Relaxed structures: Ba3Be3AsP2H3

In Ba3Be3AsP2H3, every Be atom was replaced by Mg or Zn. Each began in the structure of Ba3Be3AsP2H3, and the atoms and the lattice relaxed within its symmetry.

Ba3Be3AsP2H3 (R3), relaxed in BLYP (Quantum ESPRESSO):
{"group": "R3", "cell": {"a": 7.152, "c": 15.347}, "sites": [["As", "3a", 0, 0, 0.1557], ["Ba", "9b", 0.0017, 0.3308, 0.3337], ["Be", "9b", 0.0132, 0.6786, 0.5181], ["H", "9b", 0.0059, 0.6709, 0.612], ["P", "3a", 0, 0, 0.4898], ["P", "3a", 0, 0, 0.8218]]}

Ba3Mg3AsP2H3 (R3), relaxed in PBEsol (our DFT code):
{"group": "R3", "cell": {"a": 7.69, "c": 14.472}, "sites": [["As", "3a", 0, 0, 0.1506], ["Ba", "9b", 0.0006, 0.3321, 0.327], ["H", "9b", 0.002, 0.6685, 0.64], ["Mg", "9b", 0.0065, 0.6727, 0.5029], ["P", "3a", 0, 0, 0.4828], ["P", "3a", 0, 0, 0.8161]]}

Ba3Mg3AsP2H3 (R3), relaxed in BLYP (Quantum ESPRESSO):
{"group": "R3", "cell": {"a": 7.766, "c": 16.13}, "sites": [["As", "3a", 0, 0, 0.8145], ["Ba", "9b", 0.0012, 0.3304, 0.0018], ["H", "9b", 0.0056, 0.6714, 0.2956], ["Mg", "9b", 0.0087, 0.6744, 0.1771], ["P", "3a", 0, 0, 0.1444], ["P", "3a", 0, 0, 0.4768]]}

Ba3Zn3AsP2H3 (R3), relaxed in PBEsol (our DFT code):
{"group": "R3", "cell": {"a": 7.313, "c": 14.771}, "sites": [["As", "3a", 0, 0, 0.8177], ["Ba", "9b", 0.0015, 0.3311, 0.9977], ["H", "9b", 0.0043, 0.6696, 0.2941], ["P", "3a", 0, 0, 0.1509], ["P", "3a", 0, 0, 0.4827], ["Zn", "9b", 0.0099, 0.6756, 0.1774]]}

Ba3Zn3AsP2H3 (R3), relaxed in BLYP (Quantum ESPRESSO):
{"group": "R3", "cell": {"a": 7.551, "c": 15.759}, "sites": [["As", "3a", 0, 0, 0.1493], ["Ba", "9b", 0.0016, 0.3301, 0.3342], ["H", "9b", 0.0063, 0.6714, 0.6244], ["P", "3a", 0, 0, 0.4811], ["P", "3a", 0, 0, 0.8129], ["Zn", "9b", 0.0113, 0.6767, 0.5133]]}
